Relaxed structures from a DFT study of interstitial H in amorphous In-Ga-Zn oxide (In:Ga:Zn = 1:4:1)

They can include metastable forms and reference structures, such as a clean host or a free molecule. Learned potentials proposed many of the starting structures, and made any amorphous part.

A periodic cell (Ga48HIn12O102Zn12, charge -1), relaxed in HSE06:
175
Lattice="12.9534 0 0 0 12.9534 0 0 0 12.9534" pbc="T T T"
O 11.664 9.319 0.037
O 3.675 12.131 0.038
O 12.201 5.221 0.124
O 4.715 5.445 0.157
O 1.748 9.073 0.316
Ga 0.295 10.185 0.364
O 8.828 9.112 0.526
O 9.929 6.561 0.764
O 2.664 3.476 0.903
Ga 2.872 5.375 1.115
O 7.36 6.38 1.369
Zn 10.602 8.317 1.382
Zn 7.335 9.966 1.477
O 1.348 0.384 1.642
In 7.213 1.755 1.577
Ga 9.716 12.437 1.623
O 5.898 3.344 1.696
O 10.189 3.708 1.727
Zn 5.493 6.74 1.749
O 9.193 1.258 1.784
Zn 2.871 8.649 1.929
In 2.873 11.914 1.906
O 11.399 0.088 2.136
O 12.686 2.612 2.136
In 12.384 4.65 2.092
O 3.605 6.807 2.126
O 0.688 10.88 2.087
O 8.332 11.472 2.341
Ga 10.889 2.012 2.421
O 1.414 5.335 2.423
O 3.801 10.229 2.427
In 1.857 2.265 2.643
In 9.218 5.458 2.581
O 6.339 8.879 2.802
O 11.223 8.967 3.045
Ga 0.021 12.557 2.964
O 3.562 0.55 3.111
O 1.513 8.152 3.22
O 6.624 0.696 3.315
O 11.215 5.825 3.341
Zn 6.165 4.339 3.379
O 8.892 7.329 3.553
In 0.133 9.513 3.72
Ga 1.938 6.489 3.774
Ga 5.003 1.313 3.908
O 8.033 4.145 3.917
Ga 7.14 7.634 3.894
Zn 4.923 9.837 3.928
Ga 7.68 12.197 3.894
O 5.873 6.258 3.954
O 0.963 0.789 4.141
O 10.915 1.944 4.268
O 4.953 3.105 4.291
Ga 10.093 8.444 4.393
O 12.424 11.438 4.385
O 12.91 4.092 4.522
H 0.89 4.3 4.477
Ga 3.177 3.612 4.654
O 3.24 5.512 4.728
O 6.569 11.07 4.831
Zn 12.753 2.176 4.867
Ga 11.949 5.902 5.027
O 9.064 12.655 4.99
Zn 2.627 12.898 5.034
O 4.009 8.362 5.129
O 9.242 9.924 5.079
Ga 4.593 6.623 5.343
O 3.628 11.088 5.266
O 0.786 6.468 5.351
O 4.488 0.772 5.635
Ga 10.008 1.182 5.614
O 11.207 7.63 5.602
Ga 8.015 3.809 5.745
O 7.225 8.117 5.69
O 1.077 9.679 5.699
Ga 2.9 9.55 6.047
Ga 7.543 9.898 6.085
Ga 0.164 11.272 6.092
Ga 9.988 11.342 6.146
O 11.311 4.948 6.446
In 5.254 11.886 6.418
O 9.144 2.493 6.517
O 3.335 3.162 6.52
O 8.426 5.411 6.538
O 6.612 2.913 6.624
O 1.396 12.531 6.576
O 10.789 0.017 6.843
O 12.623 2.086 6.823
Ga 4.949 2.184 6.814
O 11.58 10.53 6.804
O 5.386 6.035 6.903
Ga 1.295 6.238 7.124
O 5.938 10.031 7.114
In 7.189 6.862 7.378
In 11.674 8.623 7.419
O 8.673 10.769 7.368
O 6.516 0.261 7.519
Ga 12.235 3.744 7.504
O 0.972 4.485 7.639
Ga 0.678 0.791 7.737
O 2.99 6.487 7.68
In 9.995 5.647 7.903
O 2.922 9.421 7.895
In 7.852 1.756 8.083
Ga 2.338 3.322 8.107
O 0.172 7.336 8.12
O 4.255 11.967 8.262
O 10.138 7.686 8.385
Ga 4.475 5.471 8.484
O 4.504 1.708 8.564
Ga 10.966 0.157 8.778
O 7.263 8.414 8.814
O 12.773 12.489 8.769
O 1.497 1.908 8.9
O 11.236 4.34 8.941
Ga 6.145 9.863 8.9
O 9.098 0.167 9.01
O 5.955 4.277 9.015
Zn 3.296 7.862 9.052
Ga 3.306 10.717 9.106
Ga 8.537 11.369 9.115
Ga 5.544 0.077 9.164
O 8.283 6.121 9.158
O 3.452 4.119 9.28
O 8.591 3.304 9.355
O 11.425 1.816 9.528
Ga 8.863 8.006 9.736
O 12.435 9.567 9.675
O 6.787 11.43 9.66
Ga 4.937 2.958 9.837
Ga 7.493 4.679 9.941
O 4.695 6.708 9.865
Ga 0.164 7.893 9.91
O 6.608 1.566 10.02
Ga 10.29 3.177 10.081
O 4.698 9.662 10.078
O 9.107 9.898 10.164
Ga 12.935 11.274 10.235
O 2.061 11.442 10.211
O 1.913 8.076 10.398
O 11.038 11.938 10.443
Zn 0.267 2.104 10.54
O 4.681 12.728 10.823
O 12.396 6.547 10.946
O 1.232 3.723 11.234
O 9.492 7.38 11.388
Ga 2.904 12.632 11.353
Ga 7.595 1.485 11.535
O 9.437 1.653 11.535
O 10.06 4.42 11.465
O 6.677 5.096 11.528
Ga 5.357 6.482 11.587
Ga 10.716 0.32 11.69
O 2.017 1.226 11.713
O 4.549 2.984 11.67
Ga 0.562 5.305 11.834
O 6.721 7.835 11.832
Ga 5.471 9.223 11.779
In 10.064 10.103 11.939
Ga 10.79 6.056 12.042
O 12.106 1.412 12.087
Ga 2.706 2.932 12.1
Ga 2.439 7.88 12.108
O 0.312 11.573 12.108
O 4.238 8.004 12.365
Ga 5.464 12.197 12.424
O 2.03 6.14 12.566
O 7.524 2.941 12.705
O 6.125 10.54 12.833
O 9.925 12 12.828
O 6.783 0.42 12.872
Zn 0.486 0.462 12.946
Zn 9.523 3.292 12.924
Ga 5.847 3.951 12.854
Ga 8.251 7.365 12.945
